Relaxed structures: Al0.6875Ga0.3125As/InP on In0.5625Ga0.4375P(001)

Each layer is strained to the substrate's lattice, and an alloy is one quasirandom cell.

Bulk Al0.6875Ga0.3125As, strained in its (001) plane (11 Al, 16 As and 5 Ga atoms), relaxed in r2SCAN+rVV10:
32
Lattice="8.0441 0 0 0 8.0441 0 0 0 11.2709" pbc="T T T"
Ga 4.023 0 0.701
Al 8.042 0.001 0.7
Al 4.024 4.02 0.706
Al 8.043 4.021 0.702
As 2.01 0 2.114
As 6.034 -0.001 2.115
As 2.011 4.022 2.111
As 6.034 4.023 2.113
Al 2.012 2.013 3.522
Al 6.032 2.013 3.522
Al 2.012 6.031 3.522
Al 6.032 6.031 3.522
As 0 2.01 4.932
As 4.022 2.009 4.932
As 4.023 6.035 4.931
As 8.043 6.035 4.93
Al 0.002 4.024 6.338
Ga 4.022 4.024 6.343
Al 0.001 8.043 6.342
Al 4.021 8.042 6.345
As 2.011 0.002 7.747
As 6.033 0 7.746
As 6.034 4.022 7.749
As 2.01 4.02 7.75
Al 2.012 2.008 9.158
Ga 6.031 2.009 9.159
Ga 2.012 6.035 9.156
Ga 6.032 6.035 9.158
As 0.002 2.012 10.566
As 4.02 2.013 10.567
As 0 6.032 10.568
As 4.022 6.03 10.568

Bulk InP, strained in its (001) plane (InP), relaxed in r2SCAN+rVV10:
{"group": "I-4m2", "cell": {"a": 4.022, "c": 6.1}, "sites": [["In", "2a", 0, 0, 0], ["P", "2d", 0, 0.5, 0.75]]}

A superlattice of the two layers (18 Al, 24 As, 6 Ga, 24 In and 24 P atoms), relaxed in r2SCAN:
96
Lattice="8.0441 0 0 0 8.0441 0 0 0 35.2047" pbc="T T T"
Al 0 0 0.702
Ga 4.022 0 0.71
Al 0 4.022 0.704
Al 4.022 4.021 0.708
As 2.007 0 2.118
As 6.037 0 2.118
As 2.01 4.022 2.112
As 6.034 4.022 2.112
Al 2.012 2.014 3.521
Al 6.032 2.014 3.522
Al 2.012 6.03 3.521
Al 6.032 6.03 3.521
As 0 2.01 4.931
As 4.022 2.008 4.931
As 4.023 6.035 4.929
As 8.043 6.035 4.929
Al 0.002 4.024 6.336
Ga 4.022 4.023 6.341
Al 0.001 8.042 6.34
Al 4.021 8.042 6.343
As 2.011 0.002 7.745
As 6.033 0 7.742
As 2.01 4.019 7.748
As 6.035 4.022 7.745
Al 2.012 2.008 9.156
Ga 6.031 2.009 9.156
Ga 2.012 6.034 9.153
Ga 6.031 6.035 9.154
As 0.002 2.013 10.564
As 4.02 2.013 10.565
As 0 6.032 10.565
As 4.022 6.031 10.566
Ga 4.023 0 11.973
Al 8.042 0.001 11.967
Al 4.024 4.02 11.975
Al 8.043 4.021 11.97
As 2.007 0 13.382
As 6.037 -0.001 13.384
As 2.01 4.022 13.38
As 6.034 4.024 13.382
Al 2.012 2.012 14.791
Al 6.032 2.012 14.791
Al 2.012 6.032 14.791
Al 6.032 6.033 14.793
As 0 2.01 16.177
As 4.022 2.011 16.179
As 0 6.034 16.177
As 4.022 6.033 16.179
In 0 0 17.82
In 4.022 0 17.82
In 0 4.022 17.819
In 4.022 4.022 17.82
P 2.011 0 19.345
P 6.033 0 19.345
P 2.011 4.022 19.344
P 6.033 4.022 19.344
In 2.011 2.011 20.872
In 6.033 2.011 20.872
In 2.011 6.033 20.872
In 6.033 6.033 20.872
P 0 2.011 22.397
P 4.022 2.011 22.397
P 0 6.033 22.398
P 4.022 6.033 22.397
In 0 0 23.924
In 4.022 0 23.924
In 0 4.022 23.924
In 4.022 4.022 23.924
P 2.011 0 25.45
P 6.033 0 25.45
P 2.011 4.022 25.449
P 6.033 4.022 25.449
In 2.011 2.011 26.975
In 6.033 2.011 26.975
In 2.011 6.033 26.975
In 6.033 6.033 26.975
P 0 2.011 28.502
P 4.022 2.011 28.502
P 0 6.033 28.502
P 4.022 6.033 28.502
In 0 0 30.027
In 4.022 0 30.027
In 0 4.022 30.028
In 4.022 4.022 30.027
P 2.011 0 31.553
P 6.033 0 31.553
P 2.011 4.022 31.554
P 6.033 4.022 31.554
In 2.011 2.01 33.078
In 6.033 2.01 33.078
In 2.011 6.034 33.079
In 6.033 6.034 33.078
P 0 2.011 34.622
P 4.022 2.011 34.62
P 0 6.033 34.622
P 4.022 6.032 34.62
